Relaxed structures: Pnma Ni2Si(100) on C2/c Y2SiO5(20-1)

5 cells of Ni2Si(100) on 2 of Y2SiO5(20-1), with [001] along [010]; the film is strained by −3.3% and −4.2% in the plane and +7.2% along its normal. The learned potential PET-MAD placed the film on the substrate, for up to three pairs of terminations. DFT then relaxed up to 6 Å on each side of the interface, with the rest of the substrate held and the rest of the film rigid, and the same atoms of each slab alone.

The interface (100 Ni, 120 O, 74 Si and 48 Y atoms), relaxed in r2SCAN+rVV10:
342
Lattice="6.704 0 0 0 17.875 0 0 0 48" pbc="T T F"
O 3.131 0.918 7.189
O 6.483 9.856 7.189
O 0.349 5.807 7.741
O 3.701 14.744 7.741
Y 4.958 5.235 8.128
O 4.934 7.508 8.146
Y 1.606 14.172 8.128
O 1.582 16.445 8.146
O 3.585 3.387 8.223
O 0.233 12.325 8.223
Si 2.755 1.951 8.341
Y 0.362 7.988 8.317
Si 6.107 10.889 8.341
Y 3.714 16.925 8.317
O 2.525 8.719 8.565
O 5.877 17.656 8.565
O 1.224 2.347 8.814
O 4.576 11.284 8.814
Si 3.66 7.705 9.137
Si 0.308 16.643 9.137
Y 5.622 1.935 9.208
O 3.182 6.132 9.16
Y 2.27 10.873 9.208
O 6.534 15.07 9.16
Y 1.448 4.76 9.296
Y 4.8 13.697 9.296
O 3.427 1.187 9.672
O 5.942 4.146 9.677
O 0.075 10.125 9.672
O 2.59 13.084 9.677
O 0.807 6.858 10.294
O 4.159 15.795 10.294
O 4.192 8.215 10.58
O 0.84 17.152 10.58
O 6.092 1.834 11.242
O 2.74 10.772 11.242
Y 1.714 1.258 11.386
Y 5.066 10.195 11.386
O 1.453 3.858 11.567
O 4.805 12.796 11.567
Si 0.591 7.222 11.847
Si 3.943 16.159 11.847
Y 5.89 4.036 11.913
Y 2.538 12.974 11.913
O 3.839 4.965 12.014
O 0.487 13.903 12.014
O 6.633 8.68 12.123
O 3.281 17.618 12.123
O 3.361 2.421 12.47
O 6.266 6.15 12.5
O 0.009 11.358 12.47
O 2.914 15.087 12.5
Si 2.741 3.924 12.603
Y 4.201 7.116 12.588
Si 6.093 12.862 12.603
Y 0.849 16.053 12.588
O 1.938 7.293 12.798
O 5.29 16.231 12.798
Y 5.062 0.92 12.99
Y 1.71 9.857 12.99
O 0.649 0.375 13.199
O 4.001 9.313 13.199
O 5.722 2.968 13.863
O 2.37 11.906 13.863
O 2.37 4.363 14.111
O 5.722 13.301 14.111
O 4.001 6.956 14.776
O 0.649 15.894 14.776
Y 1.71 6.412 14.984
Y 5.062 15.349 14.984
O 5.29 0.038 15.176
O 1.938 8.976 15.176
Y 0.849 0.216 15.386
Si 6.093 3.407 15.371
Y 4.201 9.153 15.386
Si 2.741 12.345 15.371
O 2.914 1.182 15.474
O 0.009 4.911 15.504
O 6.266 10.119 15.474
O 3.361 13.848 15.504
O 0.438 2.356 16.039
O 6.695 7.564 16.009
O 3.79 11.293 16.039
O 3.344 16.502 16.009
Si 3.963 0.131 16.142
Y 2.503 3.322 16.128
Si 0.611 9.068 16.142
Y 5.855 12.259 16.128
O 4.766 3.5 16.338
O 1.414 12.437 16.338
Y 4.994 6.064 16.53
Y 1.642 15.001 16.53
O 2.703 5.519 16.738
O 6.055 14.457 16.738
O 4.334 8.112 17.403
O 0.982 17.049 17.403
O 4.334 0.57 17.65
O 0.982 9.507 17.65
O 2.703 3.162 18.315
O 6.055 12.1 18.315
Y 4.994 2.618 18.523
Y 1.642 11.555 18.523
O 4.766 5.182 18.715
O 1.414 14.119 18.715
Y 2.503 5.36 18.925
Si 3.963 8.551 18.91
Y 5.855 14.297 18.925
Si 0.611 17.488 18.91
O 6.695 1.117 19.044
O 0.438 6.325 19.013
O 3.344 10.054 19.044
O 3.79 15.263 19.013
O 0.009 3.771 19.548
O 3.361 12.708 19.548
O 2.914 7.5 19.579
O 6.266 16.437 19.579
Si 6.093 5.274 19.682
Y 0.849 8.466 19.667
Si 2.741 14.212 19.682
Y 4.201 17.403 19.667
O 5.29 8.643 19.877
O 1.938 17.581 19.877
Y 1.71 2.27 20.069
Y 5.062 11.207 20.069
O 4.001 1.725 20.277
O 0.649 10.663 20.277
O 2.37 4.318 20.942
O 5.722 13.255 20.942
O 5.722 5.713 21.189
O 2.37 14.651 21.189
O 0.649 8.306 21.854
O 4.001 17.244 21.854
Y 5.062 7.761 22.062
Y 1.71 16.699 22.062
O 1.938 1.388 22.254
O 5.29 10.326 22.254
Si 6.106 13.687 22.441
Y 4.226 1.553 22.466
O 6.256 2.584 22.545
Si 2.724 4.713 22.456
Y 0.849 10.506 22.467
O 3.389 6.204 22.6
O 2.917 11.444 22.648
O 0.019 15.19 22.584
O 6.644 0.012 22.957
O 3.79 3.683 23.116
O 3.376 8.883 23.131
O 0.478 12.651 23.071
Si 0.582 1.497 23.186
Y 2.517 13.62 23.225
Y 5.799 4.727 23.274
Si 3.993 10.394 23.274
O 1.366 4.773 23.373
O 4.777 13.736 23.399
Y 1.668 7.375 23.522
Y 5.034 16.355 23.593
O 2.732 15.827 23.827
O 6.078 6.914 23.885
O 0.877 9.348 24.42
O 4.421 0.498 24.525
O 0.851 1.871 24.735
O 4.389 10.785 24.785
O 2.693 13.54 25.441
O 6.008 4.709 25.542
O 1.743 6.29 25.536
Y 1.599 3.911 25.614
Y 5.029 12.877 25.594
O 4.783 15.292 25.69
O 0.4 16.468 25.741
O 3.374 2.611 25.825
O 0.136 11.582 25.823
Si 3.817 1.044 25.929
Si 0.628 10.038 25.853
Y 2.541 15.723 25.985
Y 6.167 6.896 26.105
O 2.637 0.056 26.416
O 3.969 7.492 26.467
Si 6.083 15.57 26.633
Y 0.507 0.741 26.73
O 6.276 9.13 26.703
O 2.013 10.177 26.666
Si 2.707 6.546 26.855
Y 4.112 9.777 26.881
O 0.017 14.081 26.916
O 4.991 1.19 27.07
Y 5.036 3.504 27.103
Y 1.845 12.415 27.105
O 0.507 2.881 27.198
O 3.218 5.04 27.25
O 4.041 11.952 27.276
O 1.539 7.241 27.773
O 5.587 16.451 27.871
Ni 6.451 9.995 28.812
Ni 6.611 13.591 28.897
Ni 0.303 6.443 29.039
Ni 0.632 2.892 29.076
Ni 0.199 17.096 29.117
Ni 4.293 11.789 29.172
Ni 4.396 15.373 29.223
Ni 4.168 1.026 29.254
Ni 3.885 4.798 29.299
Ni 1.769 8.328 29.41
Ni 4.247 8.274 29.441
Ni 1.783 15.231 29.444
Si 6.123 4.638 29.848
Ni 1.782 11.85 29.862
Si 2.969 17.021 29.9
Ni 1.767 0.949 30.046
Si 2.845 2.861 29.961
Si 3.013 10.048 30.03
Si 3.101 13.611 29.981
Si 6.269 1.119 30.13
Si 6.35 8.274 30.189
Si 6.345 11.777 30.163
Si 2.901 6.578 30.346
Si 6.411 15.297 30.34
Ni 1.622 4.731 30.373
Ni 5.01 2.909 30.641
Ni 5.136 6.444 30.735
Ni 5.092 17.145 30.839
Ni 5.089 10.068 30.858
Ni 5.121 13.554 30.855
Ni 1.008 9.94 31.338
Ni 1.016 13.633 31.404
Ni 0.798 2.772 31.498
Ni 0.878 6.668 31.534
Ni 0.987 17.011 31.453
Ni 3.497 1.096 31.819
Ni 3.418 11.817 31.805
Ni 3.38 15.361 31.759
Ni 3.522 4.652 31.888
Ni 3.329 8.303 31.855
Ni 5.988 4.665 32.242
Ni 5.936 1.056 32.404
Ni 5.873 8.268 32.422
Ni 5.928 11.805 32.433
Ni 5.906 15.365 32.508
Si 1.411 1.041 32.795
Si 1.402 4.663 32.786
Si 1.365 11.8 32.8
Si 4.731 2.883 32.907
Si 4.703 6.436 32.937
Si 1.378 15.349 32.904
Si 1.316 8.291 32.957
Si 4.663 10.039 33.022
Si 4.674 13.582 33.018
Si 4.691 17.168 33.01
Ni 2.572 2.861 33.467
Ni 2.561 6.454 33.476
Ni 2.541 10.059 33.501
Ni 2.555 13.568 33.488
Ni 2.571 17.159 33.484
Ni 0.068 2.891 34.028
Ni 0.047 6.426 34.039
Ni 0.055 10.039 34.055
Ni 0.077 13.572 34.06
Ni 0.087 17.179 34.058
Ni 4.286 1.103 34.435
Ni 4.304 4.652 34.419
Ni 4.271 8.217 34.457
Ni 4.278 11.809 34.47
Ni 4.264 15.377 34.471
Ni 1.784 1.079 35.122
Ni 1.784 4.654 35.122
Ni 1.784 8.229 35.122
Ni 1.784 11.804 35.122
Ni 1.784 15.379 35.122
Si 6.335 1.084 35.518
Si 6.335 4.659 35.518
Si 6.335 8.234 35.518
Si 6.335 11.809 35.518
Si 6.335 15.384 35.518
Si 2.984 2.872 35.69
Si 2.984 6.447 35.69
Si 2.984 10.022 35.69
Si 2.984 13.597 35.69
Si 2.984 17.172 35.69
Ni 5.143 2.867 36.115
Ni 5.143 6.442 36.115
Ni 5.143 10.017 36.115
Ni 5.143 13.592 36.115
Ni 5.143 17.167 36.115
Ni 0.856 2.867 36.644
Ni 0.856 6.442 36.644
Ni 0.856 10.017 36.644
Ni 0.856 13.592 36.644
Ni 0.856 17.167 36.644
Ni 3.593 1.083 37.028
Ni 3.593 4.659 37.028
Ni 3.593 8.233 37.028
Ni 3.593 11.809 37.028
Ni 3.593 15.383 37.028
Ni 5.979 1.079 37.778
Ni 5.979 4.654 37.778
Ni 5.979 8.229 37.778
Ni 5.979 11.804 37.778
Ni 5.979 15.379 37.778
Si 1.47 1.081 37.977
Si 1.47 4.656 37.977
Si 1.47 8.231 37.977
Si 1.47 11.806 37.977
Si 1.47 15.381 37.977
Si 4.832 2.868 38.426
Si 4.832 6.443 38.426
Si 4.832 10.018 38.426
Si 4.832 13.592 38.426
Si 4.832 17.168 38.426
Ni 2.635 2.869 38.518
Ni 2.635 6.444 38.518
Ni 2.635 10.019 38.518
Ni 2.635 13.594 38.518
Ni 2.635 17.169 38.518
Ni 0.294 2.867 39.242
Ni 0.294 6.442 39.242
Ni 0.294 10.017 39.242
Ni 0.294 13.592 39.242
Ni 0.294 17.167 39.242
Ni 4.012 1.081 39.609
Ni 4.012 4.656 39.609
Ni 4.012 8.231 39.609
Ni 4.012 11.806 39.609
Ni 4.012 15.381 39.609
Ni 1.713 1.082 40.255
Ni 1.713 4.657 40.255
Ni 1.713 8.232 40.255
Ni 1.713 11.807 40.255
Ni 1.713 15.382 40.255
Si 6.236 1.079 40.505
Si 6.236 4.654 40.505
Si 6.236 8.229 40.505
Si 6.236 11.804 40.505
Si 6.236 15.379 40.505
Si 2.854 2.869 40.864
Ni 5.056 2.866 40.883
Si 2.854 6.444 40.864
Ni 5.056 6.441 40.883
Si 2.854 10.019 40.864
Ni 5.056 10.016 40.883
Si 2.854 13.594 40.864
Ni 5.056 13.591 40.883
Si 2.854 17.169 40.864
Ni 5.056 17.166 40.883

The strained slab of Pnma Ni2Si(100) alone (100 Ni and 50 Si atoms), relaxed in r2SCAN+rVV10:
150
Lattice="6.704 0 0 0 17.875 0 0 0 25.6" pbc="T T F"
Ni 0.447 6.406 6.857
Ni 0.456 17.158 6.869
Ni 0.542 2.857 6.976
Ni 0.543 9.927 6.955
Ni 0.54 13.619 6.952
Ni 4.053 1.141 7.124
Ni 4.063 4.554 7.114
Si 2.835 6.395 7.069
Ni 4.06 8.237 7.108
Ni 4.052 15.324 7.116
Si 2.834 17.17 7.139
Ni 3.945 11.772 7.188
Si 6.14 11.774 7.562
Si 6.207 1.061 7.796
Si 6.213 4.64 7.82
Si 6.208 8.167 7.828
Si 2.807 9.956 7.817
Si 2.808 13.592 7.806
Si 6.203 15.387 7.81
Si 2.819 2.853 7.87
Ni 1.752 8.05 8.04
Ni 1.741 15.488 8.043
Ni 1.731 0.961 8.056
Ni 1.745 4.754 8.052
Ni 1.609 11.776 8.116
Ni 4.905 6.402 8.438
Ni 4.923 17.163 8.432
Ni 5.064 2.848 8.529
Ni 5.057 9.996 8.462
Ni 5.055 13.557 8.455
Ni 0.838 2.851 9.392
Ni 0.619 6.416 9.389
Ni 0.818 9.916 9.393
Ni 0.814 13.636 9.393
Ni 0.637 17.146 9.387
Ni 3.469 1.113 9.738
Ni 3.469 4.57 9.742
Ni 3.47 8.266 9.728
Ni 3.464 11.779 9.726
Ni 3.472 15.299 9.724
Ni 5.95 11.778 9.989
Ni 5.895 1.081 10.133
Ni 5.89 4.605 10.15
Ni 5.877 8.224 10.145
Ni 5.88 15.34 10.13
Si 1.361 1.033 10.615
Si 1.361 4.657 10.617
Si 1.361 8.166 10.63
Si 1.359 11.78 10.62
Si 1.362 15.39 10.628
Si 4.678 6.415 10.686
Si 4.695 10.031 10.718
Si 4.697 13.532 10.711
Si 4.68 17.147 10.681
Si 4.678 2.84 10.785
Ni 2.526 2.842 11.31
Ni 2.548 6.415 11.274
Ni 2.542 9.992 11.3
Ni 2.544 13.568 11.298
Ni 2.549 17.145 11.274
Ni 0.036 2.842 11.87
Ni 0.009 6.419 11.864
Ni 0.019 10.009 11.855
Ni 0.018 13.556 11.854
Ni 0.008 17.145 11.861
Ni 4.274 8.199 12.242
Ni 4.289 11.782 12.236
Ni 4.277 15.361 12.238
Ni 4.273 1.031 12.252
Ni 4.27 4.652 12.254
Ni 1.77 1.053 12.917
Ni 1.77 4.628 12.917
Ni 1.77 8.203 12.917
Ni 1.77 11.778 12.917
Ni 1.77 15.353 12.917
Si 6.321 1.058 13.313
Si 6.321 4.633 13.313
Si 6.321 8.208 13.313
Si 6.321 11.783 13.313
Si 6.321 15.358 13.313
Si 2.97 2.845 13.486
Si 2.97 6.42 13.486
Si 2.97 9.995 13.486
Si 2.97 13.571 13.486
Si 2.97 17.145 13.486
Ni 5.128 2.84 13.911
Ni 5.128 6.415 13.911
Ni 5.128 9.99 13.911
Ni 5.128 13.565 13.911
Ni 5.128 17.14 13.911
Ni 0.842 2.841 14.439
Ni 0.842 6.416 14.439
Ni 0.842 9.991 14.439
Ni 0.842 13.566 14.439
Ni 0.842 17.141 14.439
Ni 3.578 1.057 14.823
Ni 3.578 4.632 14.823
Ni 3.578 8.207 14.823
Ni 3.578 11.782 14.823
Ni 3.578 15.357 14.823
Ni 5.965 1.053 15.573
Ni 5.965 4.628 15.573
Ni 5.965 8.203 15.573
Ni 5.965 11.778 15.573
Ni 5.965 15.353 15.573
Si 1.455 1.055 15.772
Si 1.455 4.63 15.772
Si 1.455 8.205 15.772
Si 1.455 11.78 15.772
Si 1.455 15.355 15.772
Si 4.818 2.841 16.221
Si 4.818 6.416 16.221
Si 4.818 9.991 16.221
Si 4.818 13.566 16.221
Si 4.818 17.141 16.221
Ni 2.621 2.843 16.313
Ni 2.621 6.418 16.313
Ni 2.621 9.993 16.313
Ni 2.621 13.568 16.313
Ni 2.621 17.143 16.313
Ni 0.28 2.841 17.037
Ni 0.28 6.416 17.037
Ni 0.28 9.991 17.037
Ni 0.28 13.566 17.037
Ni 0.28 17.141 17.037
Ni 3.998 1.054 17.404
Ni 3.998 4.629 17.404
Ni 3.998 8.204 17.404
Ni 3.998 11.779 17.404
Ni 3.998 15.354 17.404
Ni 1.699 1.055 18.05
Ni 1.699 4.63 18.05
Ni 1.699 8.205 18.05
Ni 1.699 11.78 18.05
Ni 1.699 15.355 18.05
Si 6.222 1.053 18.3
Si 6.222 4.628 18.3
Si 6.222 8.203 18.3
Si 6.222 11.778 18.3
Si 6.222 15.353 18.3
Si 2.84 2.843 18.659
Ni 5.042 2.84 18.678
Si 2.84 6.418 18.659
Ni 5.042 6.415 18.678
Si 2.84 9.993 18.659
Ni 5.042 9.99 18.678
Si 2.84 13.568 18.659
Ni 5.042 13.565 18.678
Si 2.84 17.143 18.659
Ni 5.042 17.14 18.678
